Relaxed crystal structures

YC3N5 (Pmmn), relaxed in r2SCAN+rVV10:
{"group": "Pmmn", "origin": 2, "cell": {"a": 3.504, "b": 11.704, "c": 5.248}, "sites": [["Y", "2a", 0.25, 0.25, 0.178], ["C", "2b", 0.25, 0.75, 0.3059], ["C", "4e", 0.25, 0.5512, 0.2119], ["N", "2b", 0.25, 0.75, 0.5482], ["N", "4e", 0.25, 0.0465, 0.2511], ["N", "4e", 0.25, 0.6571, 0.1352]]}

YC3N5 (Pnma), relaxed in r2SCAN+rVV10:
{"group": "Pnma", "cell": {"a": 22.89, "b": 3.557, "c": 5.37}, "sites": [["Y", "4c", 0.0745, 0.25, 0.877], ["N", "4c", 0.0357, 0.75, 0.1528], ["C", "4c", 0.0465, 0.75, 0.3783], ["N", "4c", 0.0544, 0.75, 0.6013], ["N", "4c", 0.1528, 0.25, 0.5558], ["C", "4c", 0.199, 0.25, 0.4656], ["N", "4c", 0.2477, 0.25, 0.3426], ["C", "4c", 0.2988, 0.25, 0.4342], ["N", "4c", 0.3489, 0.25, 0.4872]]}

YC3N5 (C2/m), relaxed in r2SCAN+rVV10:
{"group": "C2/m", "cell": {"a": 29.389, "b": 3.403, "c": 16.348, "beta": 94.25}, "sites": [["Y", "4i", 0.1906, 0.5, 0.0276], ["Y", "4i", 0.1925, 0.5, 0.36], ["Y", "4i", 0.1898, 0.5, 0.6943], ["N", "4i", 0.2244, 0, 0.9426], ["N", "4i", 0.2269, 0, 0.2761], ["N", "4i", 0.2234, 0, 0.6087], ["C", "4i", 0.2112, 0, 0.8691], ["C", "4i", 0.2135, 0, 0.2025], ["C", "4i", 0.2111, 0, 0.5348], ["N", "4i", 0.1985, 0, 0.7968], ["N", "4i", 0.2005, 0, 0.1306], ["N", "4i", 0.1994, 0, 0.4622], ["N", "4i", 0.9443, 0, 0.193], ["C", "4i", 0.9701, 0, 0.2642], ["C", "4i", 0.9682, 0, 0.1263], ["N", "4i", 0.9479, 0, 0.3356], ["N", "4i", 0.945, 0, 0.0506], ["C", "4i", 0.9059, 0, 0.3349], ["C", "4i", 0.9038, 0, 0.0325], ["N", "4i", 0.8652, 0, 0.3412], ["N", "4i", 0.8642, 0, 0.006], ["N", "4i", 0.0154, 0, 0.2726], ["N", "4i", 0.0135, 0, 0.1265], ["C", "4i", 0.0348, 0, 0.201], ["N", "4i", 0.0818, 0, 0.2031], ["C", "4i", 0.1081, 0, 0.2656], ["N", "4i", 0.1383, 0, 0.3198]]}

YC3N5 (P3), relaxed in r2SCAN+rVV10:
{"group": "P3", "cell": {"a": 6.447, "c": 30.815}, "sites": [["Y", "1b", "1/3", "2/3", 0.3826], ["Y", "1c", "2/3", "1/3", 0.3888], ["Y", "1a", 0, 0, 0.5453], ["Y", "1b", "1/3", "2/3", 0.5479], ["Y", "1a", 0, 0, 0.2262], ["Y", "1c", "2/3", "1/3", 0.2234], ["Y", "1c", "2/3", "1/3", 0.6831], ["Y", "1b", "1/3", "2/3", 0.0883], ["N", "3d", 0.4043, -0.0067, 0.4284], ["C", "3d", 0.3295, 0.9596, 0.4657], ["N", "3d", 0.256, 0.9203, 0.5031], ["N", "3d", 0.1344, 0.8041, 0.592], ["C", "3d", 0.063, 0.7328, 0.629], ["N", "3d", 0.9904, 0.6598, 0.6654], ["N", "3d", 0.5955, 0.0067, 0.3429], ["C", "3d", 0.6702, 0.0403, 0.3056], ["N", "3d", 0.7436, 0.0794, 0.2682], ["N", "3d", 0.8673, 0.1975, 0.1794], ["C", "3d", 0.938, 0.2675, 0.1424], ["N", "3d", 0.0095, 0.3387, 0.1058], ["C", "3d", 0.5223, 0.6147, 0.0053], ["C", "3d", 0.9508, 0.7623, 0.006], ["C", "3d", 0.1443, 0.7184, 0.0055], ["C", "3d", 0.7158, 0.571, 0.0058], ["N", "1a", 0, 0, 0.0061], ["N", "1c", "2/3", "1/3", 0.0059], ["N", "3d", 0.3713, 0.0376, 0.7441], ["N", "3d", 0.223, 0.8899, 0.7614], ["N", "1c", "2/3", "1/3", 0.8289], ["N", "1c", "2/3", "1/3", 0.8644], ["N", "3d", 0.1776, 0.3383, 0.8727], ["N", "3d", 0.1267, 0.3254, 0.9069]]}

YC3N5 (P2/m), relaxed in r2SCAN+rVV10:
{"group": "P2/m", "cell": {"a": 51.806, "b": 3.838, "c": 4.975, "beta": 90.48}, "sites": [["C", "2m", 0.0136, 0, 0.0008], ["C", "2m", 0.0136, 0, 0.5016], ["C", "2m", 0.0269, 0, 0.2521], ["C", "2m", 0.0274, 0, 0.7526], ["C", "2m", 0.0539, 0, 0.255], ["C", "2m", 0.0548, 0, 0.7546], ["N", "2m", 0.068, 0, 0.0084], ["N", "2m", 0.0674, 0, 0.5034], ["Y", "2m", 0.1072, 0, 0.2783], ["N", "2n", 0.123, 0.5, 1.0299], ["C", "2n", 0.1169, 0.5, 0.7896], ["N", "2n", 0.1116, 0.5, 0.5538], ["Y", "2n", 0.1709, 0.5, 0.1037], ["N", "2m", 0.1544, 0, 0.3488], ["C", "2m", 0.161, 0, 0.5876], ["N", "2m", 0.1671, 0, 0.8218], ["N", "2n", 0.203, 0.5, 0.4196], ["C", "2n", 0.208, 0.5, 0.6588], ["N", "2n", 0.213, 0.5, 0.898], ["Y", "2n", 0.2452, 0.5, 0.213], ["N", "2m", 0.2616, 0, -0.0294], ["C", "2m", 0.2549, 0, 0.732], ["N", "2m", 0.2489, 0, 0.4974], ["Y", "2m", 0.3092, 0, 0.0226], ["N", "2n", 0.2932, 0.5, 0.2807], ["C", "2n", 0.2974, 0.5, 0.5235], ["N", "2n", 0.3016, 0.5, 0.7621], ["N", "2m", 0.3388, 0, 0.3842], ["C", "2m", 0.3389, 0, 0.6187], ["N", "2n", 0.3854, 0.5, 0.0381], ["N", "2n", 0.3643, 0.5, 1.0213], ["N", "2m", 0.423, 0, 0.4279], ["N", "2m", 0.4063, 0, 0.5618], ["N", "2n", 0.4654, 0.5, 0.0724], ["N", "2n", 0.4504, 0.5, 0.916], ["N", "2m", 0.4921, 0, 0.5716]]}

YC3N5 (P21/m), relaxed in r2SCAN+rVV10:
{"group": "P2_1/m", "cell": {"a": 37.809, "b": 4.077, "c": 5.073, "beta": 92.4}, "sites": [["Y", "2e", 0.0416, 0.25, 0.9189], ["N", "2e", 0.0221, 0.75, 0.1619], ["C", "2e", 0.0294, 0.75, 0.4029], ["N", "2e", 0.0359, 0.75, 0.6383], ["N", "2e", 0.086, 0.25, 0.2425], ["C", "2e", 0.0918, 0.25, 0.4805], ["N", "2e", 0.0976, 0.25, 0.7185], ["Y", "2e", 0.142, 0.25, 0.0414], ["N", "2e", 0.1613, 0.75, 0.8019], ["C", "2e", 0.1537, 0.75, 0.5609], ["N", "2e", 0.1473, 0.75, 0.3258], ["Y", "2e", 0.2248, 0.75, 0.861], ["N", "2e", 0.2061, 0.25, 0.121], ["C", "2e", 0.2106, 0.25, 0.3634], ["N", "2e", 0.2149, 0.25, 0.6012], ["N", "2e", 0.2642, 0.75, 0.2374], ["C", "2e", 0.264, 0.75, 0.4673], ["N", "2e", 0.2956, 0.25, 0.8832], ["N", "2e", 0.3245, 0.25, 0.9013], ["N", "2e", 0.3676, 0.75, 0.2839], ["N", "2e", 0.3538, 0.75, 0.469], ["N", "2e", 0.4175, 0.25, 0.9657], ["N", "2e", 0.4145, 0.25, 0.7502], ["C", "4f", 0.5, 0.0812, 0.125], ["C", "4f", 0.5, 0.0812, 0.625]]}

YC3N5 (P1), relaxed in r2SCAN+rVV10:
{"group": "P1", "cell": {"a": 50.714, "b": 3.815, "c": 4.965, "alpha": 90.04, "beta": 87.82, "gamma": 89.57}, "sites": [["Y", "1a", 0.0973, 0, 0.055], ["Y", "1a", 0.0214, 0.0077, 0.9818], ["N", "1a", 0.0544, 0.0044, 0.2807], ["N", "1a", 0.0643, 0.0032, 0.756], ["C", "1a", 0.0592, 0.0038, 0.5183], ["N", "1a", 0.115, 0.498, 0.8006], ["C", "1a", 0.1079, 0.4989, 0.5661], ["N", "1a", 0.1011, 0.4999, 0.3361], ["N", "1a", 0.0043, 0.5096, 0.2288], ["C", "1a", 0.0098, 0.5085, 0.4663], ["N", "1a", 0.0154, 0.5076, 0.7026], ["Y", "1a", 0.2394, 0.4856, 0.936], ["Y", "1a", 0.1634, 0.4932, 0.8588], ["N", "1a", 0.1962, 0.4899, 0.1605], ["N", "1a", 0.2068, 0.4889, 0.6339], ["C", "1a", 0.2015, 0.4894, 0.3973], ["N", "1a", 0.2571, -0.0164, 0.6811], ["C", "1a", 0.2499, -0.0154, 0.4467], ["N", "1a", 0.2431, -0.0145, 0.2168], ["N", "1a", 0.1458, -0.0048, 0.1136], ["C", "1a", 0.153, -0.0057, 0.3479], ["N", "1a", 0.1599, -0.0067, 0.5778], ["Y", "1a", 0.3815, -0.0287, 0.8166], ["Y", "1a", 0.3055, -0.0211, 0.7396], ["N", "1a", 0.3383, -0.0244, 0.0413], ["N", "1a", 0.3488, -0.0255, 0.5147], ["C", "1a", 0.3436, -0.0249, 0.278], ["N", "1a", 0.3991, 0.4692, 0.5623], ["C", "1a", 0.392, 0.4702, 0.3278], ["N", "1a", 0.3852, 0.4712, 0.0975], ["N", "1a", 0.2879, 0.4809, -0.0055], ["C", "1a", 0.2951, 0.4799, 0.2288], ["N", "1a", 0.302, 0.4789, 0.4586], ["Y", "1a", 0.5253, 0.4544, 0.6777], ["Y", "1a", 0.4476, 0.4645, 0.6204], ["N", "1a", 0.4814, 0.4606, -0.0859], ["N", "1a", 0.4898, 0.4605, 0.3925], ["C", "1a", 0.4856, 0.4605, 0.1534], ["N", "1a", 0.535, -0.0442, 0.4273], ["C", "1a", 0.5324, -0.0438, 0.186], ["N", "1a", 0.5292, -0.0447, -0.054], ["N", "1a", 0.4301, -0.0335, 0.8743], ["C", "1a", 0.4371, -0.0345, 0.1094], ["N", "1a", 0.4438, -0.0354, 0.3399], ["N", "1a", 0.5753, 0.4868, 0.6674], ["N", "1a", 0.5758, 0.4813, 0.1665], ["C", "1a", 0.5877, 0.554, -0.0857], ["C", "1a", 0.5876, 0.5533, 0.4103], ["C", "1a", 0.6256, 0.79, 0.1476], ["C", "1a", 0.6256, 0.7909, 0.6476], ["C", "1a", 0.6133, 0.7107, 0.9023], ["C", "1a", 0.6133, 0.7101, 0.4024], ["C", "1a", 0.6628, 0.046, 0.8833], ["C", "1a", 0.6628, 0.046, 0.3832], ["C", "1a", 0.6507, -0.0404, 0.138], ["C", "1a", 0.6507, -0.0399, 0.6379], ["C", "1a", 0.6874, 0.2339, -0.1261], ["C", "1a", 0.6874, 0.234, 0.3738], ["N", "1a", 0.6986, 0.3269, 1.1194], ["N", "1a", 0.6986, 0.3269, 0.6197], ["N", "1a", 0.9705, 0.0005, 0.8576], ["N", "1a", 0.9503, -0.0173, 0.7893], ["N", "1a", 0.928, 0.4629, 0.313], ["N", "1a", 0.9117, 0.6253, 0.2447], ["N", "1a", 0.8839, 0.0811, 0.7477], ["N", "1a", 0.8689, 1.2157, -0.1259], ["N", "1a", 0.8424, 0.6674, 0.3797], ["N", "1a", 0.8263, 0.8352, 0.3147], ["N", "1a", 0.8011, 0.3137, 0.8328], ["N", "1a", 0.7831, 0.1561, -0.1593], ["N", "1a", 0.7627, 0.6432, 0.3499], ["N", "1a", 0.7451, 0.8118, 0.3518]]}

YC3N5 (P1), relaxed in r2SCAN+rVV10:
{"group": "P1", "cell": {"a": 30.856, "b": 4.059, "c": 5.086, "alpha": 90.01, "beta": 91.27, "gamma": 90.75}, "sites": [["Y", "1a", 0.158, 0, 0.046], ["Y", "1a", 0.0353, -0.0115, 0.949], ["N", "1a", 0.0908, -0.0062, 0.2599], ["N", "1a", 0.1027, -0.0059, 0.735], ["C", "1a", 0.0965, -0.0061, 0.4971], ["N", "1a", 0.1821, 0.5023, 0.7999], ["C", "1a", 0.1735, 0.5016, 0.5601], ["N", "1a", 0.1661, 0.501, 0.3258], ["N", "1a", 0.0136, 0.4861, 0.1892], ["C", "1a", 0.0182, 0.4857, 0.43], ["N", "1a", 0.0228, 0.4853, 0.6695], ["Y", "1a", 0.3829, 0.5223, 0.9759], ["Y", "1a", 0.26, 0.5101, 0.8696], ["N", "1a", 0.3149, 0.5155, 0.186], ["N", "1a", 0.3288, 0.5169, 0.6595], ["C", "1a", 0.3218, 0.5162, 0.4228], ["N", "1a", 0.4073, 0.0246, 0.7295], ["C", "1a", 0.3984, 0.0238, 0.49], ["N", "1a", 0.3906, 0.0231, 0.2561], ["N", "1a", 0.2366, 0.0078, 0.1152], ["C", "1a", 0.2454, 0.0086, 0.3547], ["N", "1a", 0.2531, 0.0093, 0.5888], ["Y", "1a", 0.4849, 0.0324, 0.803], ["N", "1a", 0.4613, 0.5301, 0.0462], ["C", "1a", 0.4704, 0.5309, 0.2855], ["N", "1a", 0.4784, 0.5316, 0.5193], ["N", "1a", 0.5387, 0.038, 0.1247], ["N", "1a", 0.5448, 0.0384, 0.352], ["N", "1a", 0.5514, 1.0388, 0.5789], ["C", "1a", 0.6471, 0.2186, 0.3425], ["C", "1a", 0.6471, 0.8805, 0.3425], ["C", "1a", 0.6473, 0.2185, 0.8425], ["C", "1a", 0.6473, 0.8806, 0.8425], ["C", "1a", 0.647, 0.3805, 0.0924], ["C", "1a", 0.647, 0.7187, 0.0924], ["C", "1a", 0.6472, 0.3805, 0.5926], ["C", "1a", 0.6472, 0.7185, 0.5926], ["N", "1a", 0.9514, -0.0426, 0.8544], ["N", "1a", 0.9166, -0.0717, 0.8115], ["N", "1a", 0.8945, 0.3904, 0.3146], ["N", "1a", 0.8698, 0.5812, 0.3044], ["N", "1a", 0.8181, 0.1969, 0.7827], ["N", "1a", 0.8035, -0.0005, 0.8987], ["N", "1a", 0.7485, 0.6564, 0.4283], ["N", "1a", 0.7486, 0.4637, 0.2779]]}

YC3N5 (Cm), relaxed in r2SCAN+rVV10:
{"group": "Cm", "cell": {"a": 7.553, "b": 12.815, "c": 4.158, "beta": 90.6}, "sites": [["Y", "4b", 0, 0.1716, 0], ["C", "2a", 0.211, 0, 0.8496], ["C", "2a", 0.7257, 0, 0.555], ["C", "4b", 0.1901, 0.3264, 0.4298], ["C", "4b", 0.4474, 0.0953, 0.6513], ["N", "2a", 0.0663, 0, 0.0145], ["N", "2a", 0.538, 0, 0.5912], ["N", "4b", 0.0302, 0.3156, 0.5922], ["N", "4b", 0.2335, 0.2662, 0.2022], ["N", "4b", 0.285, 0.0938, 0.7606], ["N", "4b", 0.3067, 0.4079, 0.5256]]}

YC3N5 (P-1), relaxed in r2SCAN+rVV10:
{"group": "P-1", "cell": {"a": 4.67, "b": 6.324, "c": 6.46, "alpha": 98.23, "beta": 76.55, "gamma": 79.87}, "sites": [["Y", "2i", 0.3421, 0.4037, 0.2749], ["C", "2i", 0.8976, 0.1686, 0.3069], ["N", "2i", 0.8086, 0.3781, 0.3862], ["N", "2i", 0.1806, 0.0628, 0.2984], ["N", "2i", 0.7167, 0.0615, 0.2151], ["C", "2i", 0.264, 0.8528, 0.2039], ["C", "2i", 0.779, 0.8444, 0.1819], ["N", "2i", 0.0611, 0.7288, 0.1688], ["N", "2i", 0.5579, 0.7341, 0.1462]]}

YC3N5 (P21/c), relaxed in r2SCAN+rVV10:
{"group": "P2_1/c", "cell": {"a": 7.324, "b": 8.274, "c": 5.938, "beta": 78.31}, "sites": [["Y", "4e", 0.3485, 0.0958, 0.2603], ["N", "4e", 0.502, 0.8253, 0.0974], ["C", "4e", 0.3394, 0.7547, 0.1436], ["N", "4e", 0.1854, 0.8506, 0.2096], ["N", "4e", 0.3223, 0.5892, 0.1402], ["C", "4e", 0.1477, 0.5274, 0.2036], ["C", "4e", 0.0198, 0.7817, 0.2588], ["N", "4e", 0.9933, 0.6197, 0.2576], ["N", "4e", 0.1437, 0.3639, 0.187]]}

YC3N5 (Pbca), relaxed in r2SCAN+rVV10:
{"group": "Pbca", "cell": {"a": 14.394, "b": 8.239, "c": 5.934}, "sites": [["Y", "8c", 0.9235, 0.095, 0.2239], ["N", "8c", 0.001, 0.8214, 0.0915], ["C", "8c", 0.9198, 0.7516, 0.096], ["N", "8c", 0.843, 0.8489, 0.1162], ["N", "8c", 0.9109, 0.585, 0.0912], ["C", "8c", 0.8244, 0.5235, 0.1259], ["C", "8c", 0.7606, 0.7791, 0.1281], ["N", "8c", 0.748, 0.6166, 0.1419], ["N", "8c", 0.8218, 0.3593, 0.1256]]}

YC3N5 (P21/c), relaxed in r2SCAN:
{"group": "P2_1/c", "cell": {"a": 7.331, "b": 8.291, "c": 6.034, "beta": 77.94}, "sites": [["Y", "4e", 0.3495, 0.0967, 0.26], ["N", "4e", 0.503, 0.8257, 0.0958], ["C", "4e", 0.3398, 0.7559, 0.143], ["N", "4e", 0.1864, 0.852, 0.2108], ["N", "4e", 0.322, 0.591, 0.1391], ["C", "4e", 0.147, 0.5297, 0.2015], ["C", "4e", 0.0202, 0.7839, 0.2594], ["N", "4e", 0.993, 0.6223, 0.2561], ["N", "4e", 0.1428, 0.3666, 0.185]]}
